Relaxed structures from a DFT study of the aqueous cleavage of the Si-Ge bond of SiH2(GeH3)-GeH3 (a cluster model of SiGe) by HO2⁻ (keeping its O-O bond); 3 further explicit waters

They can include metastable forms and fragments. Learned potentials proposed many of the starting structures.

The reactants' complex (2 Ge, 15 H, 5 O and 1 Si atoms, charge -1, singlet), relaxed in B3LYP-D4 in a continuum of water:
23
pbc="F F F"
Ge 0.254 2.122 -1.248
Si 2.171 0.696 -1.259
Ge 2.386 -0.68 0.686
O -1.25 -0.693 0.7
O -1.239 -1.817 1.636
O -1.002 1.346 2.347
O -3.799 -0.391 0.105
O -0.613 -1.844 -1.586
H 0.275 3.011 0.015
H -1.074 1.347 -1.275
H 0.291 3.06 -2.476
H 3.375 1.57 -1.337
H 2.168 -0.158 -2.478
H 3.865 -1.081 0.884
H 1.568 -1.982 0.563
H 1.924 0.067 1.952
H -0.297 -2.059 1.665
H -1.08 0.586 1.689
H -0.554 2.048 1.852
H -2.826 -0.526 0.331
H -3.975 -1.023 -0.607
H -0.838 -1.389 -0.716
H 0.271 -2.211 -1.443

The products' complex (2 Ge, 15 H, 5 O and 1 Si atoms, charge -1, singlet), relaxed in B3LYP-D4 in a continuum of water:
23
pbc="F F F"
Ge -0.928 -0.267 -1.355
Si 0.746 -1 0.219
Ge 0.123 2.957 1.237
O -0.533 -1.794 1.346
O -1.316 -2.808 0.657
O 2.117 -0.255 -0.672
O -2.321 -0.111 2.495
O 2.252 -1.031 -3.266
H -0.606 1.131 -1.952
H -2.379 -0.171 -0.815
H -1.014 -1.2 -2.597
H 0.999 -0.203 1.461
H 1.318 -2.352 -0.048
H 1.25 2.636 0.241
H -0.147 4.473 1.231
H 0.541 2.515 2.65
H -0.746 -3.595 0.716
H 2.119 0.715 -0.632
H 2.205 -0.734 -2.318
H -1.155 2.212 0.818
H -2.177 0.74 2.056
H -1.673 -0.722 2.056
H 1.325 -1.135 -3.528

An intermediate (2 Ge, 15 H, 5 O and 1 Si atoms, charge -1, singlet), relaxed in B3LYP-D4 in a continuum of water:
23
pbc="F F F"
Ge -0.616 1.349 2.858
Si -2.013 0.904 0.972
Ge 0.588 -2.412 0.607
O -1.02 1.301 -0.347
O -1.745 1.044 -1.585
O -0.549 -1.159 -2.359
O 1.911 -0.05 -3.033
O 1.761 0.922 -0.461
H -1.34 0.88 4.135
H 0.724 0.605 2.737
H -0.348 2.863 2.971
H -2.432 -0.512 0.863
H -3.218 1.769 0.934
H 1.842 -1.466 0.974
H -0.069 -2.27 2.061
H 1.379 -3.762 0.962
H -1.303 0.187 -1.902
H -0.301 -1.623 -1.515
H 0.313 -0.823 -2.703
H 1.941 0.367 -2.135
H 1.841 0.692 -3.653
H 1.858 0.097 0.052
H 0.796 1.096 -0.433

An intermediate (2 Ge, 15 H, 5 O and 1 Si atoms, charge -1, singlet), relaxed in B3LYP-D4 in a continuum of water:
23
pbc="F F F"
Ge -1.459 -1.193 -1.589
Si 0.717 -1.11 -0.558
Ge 1.822 -1.204 -2.894
O -0.156 -1.05 1.069
O 0.776 -0.986 2.193
O -2.221 0.54 1.706
O 1.407 1.659 2.381
O -0.932 2.919 1.747
H -1.637 0.041 -2.509
H -1.541 -2.427 -2.522
H -2.718 -1.246 -0.683
H 1.428 0.18 -0.318
H 1.468 -2.347 -0.195
H 3.395 -1.131 -2.828
H 1.521 -0.073 -3.945
H 1.625 -2.489 -3.781
H -1.469 -0.064 1.453
H -1.491 2.098 1.727
H -2.875 0.419 1
H 0.996 -0.016 2.247
H 2.035 1.856 1.669
H -1.285 3.449 2.478
H 0.593 2.176 2.151

A reactant or product on its own (1 Ge, 6 H, 2 O and 1 Si atoms, singlet), relaxed in B3LYP-D4 in a continuum of water:
10
pbc="F F F"
O 1.004 2.576 -0.188
O 0.084 1.532 0.254
Si 0.535 0.064 -0.475
Ge -1.116 -1.469 0.317
H 1.478 2.787 0.639
H 0.514 0.232 -1.949
H 1.913 -0.283 -0.048
H -2.52 -1.022 -0.128
H -0.82 -2.861 -0.274
H -1.073 -1.556 1.854
